Relaxed surfaces of Na2GeO3 (Cmc21)

Miller indices refer to the conventional cell with roughly a = 10.9 Å, b = 6.2 Å, c = 4.9 Å. A slab's termination, or an adsorbate's site, needn't be the most stable one. Unless it was free, the lattice is the bulk crystal's, which may come from another functional.

A (100) slab (4 Ge, 8 Na and 12 O atoms), relaxed in PBEsol:
24
Lattice="4.9114 0 0 0 6.2498 0 0 0 23.8872" pbc="T T F"
Na 2.418 2.11 7.506
Na 4.874 4.14 7.506
O 0.106 1.891 7.733
O 2.561 4.359 7.733
O 2.943 0.651 9.216
Ge 4.74 1.039 9.212
Ge 2.284 5.211 9.212
O 0.487 5.598 9.216
O 0.119 1.852 10.713
O 2.574 4.398 10.713
Na 2.455 2.115 11.048
Na 4.91 4.135 11.048
Na 4.91 1.01 12.839
Na 2.455 5.24 12.839
O 2.574 1.273 13.175
O 0.119 4.977 13.175
Ge 2.284 2.086 14.676
O 0.487 2.474 14.671
O 2.943 3.776 14.671
Ge 4.74 4.164 14.676
O 2.561 1.234 16.154
O 0.106 5.016 16.154
Na 4.874 1.015 16.381
Na 2.418 5.235 16.381
